Relaxed surfaces of HfSi (Cmcm)

Miller indices refer to the conventional cell with roughly a = 3.7 Å, b = 9.8 Å, c = 3.7 Å. A slab's termination, or an adsorbate's site, needn't be the most stable one. Unless it was free, the lattice is the bulk crystal's, which may come from another functional.

A (111) slab with N added as an adsorbate (Hf6NSi6), relaxed in RPBE with the first 6 atoms held:
13
Lattice="5.291 0 0 -1.3215 5.1409 0 0 0 21.0026" pbc="T T F"
Si 0.131 4.875 6.138
Hf 1.334 2.385 6.57
Si 3.933 3.052 6.848
Hf 3.986 0.33 6.994
Si 0.039 2.096 8.833
Hf 0.022 4.815 8.988
Hf 2.644 2.718 9.484
Si 3.914 0.292 9.68
Si 4.006 4.503 11.487
Hf -0.13 2.057 11.616
Hf 2.649 0.15 12.026
Si 2.373 2.825 12.446
N 3.612 1.679 13.017

A (111) slab with O added as an adsorbate (Hf6OSi6), relaxed in RPBE with the first 6 atoms held:
13
Lattice="5.291 0 0 -1.3215 5.1409 0 0 0 21.0026" pbc="T T F"
Si 0.131 4.875 6.138
Hf 1.334 2.385 6.57
Si 3.933 3.052 6.848
Hf 3.986 0.33 6.994
Si 0.039 2.096 8.833
Hf 0.022 4.815 8.988
Hf 2.646 2.704 9.5
Si 3.921 0.28 9.677
Si 4.019 4.456 11.506
Hf -0.085 2.02 11.576
Hf 2.622 0.111 11.974
Si 2.344 2.791 12.36
O 3.563 1.708 13.043
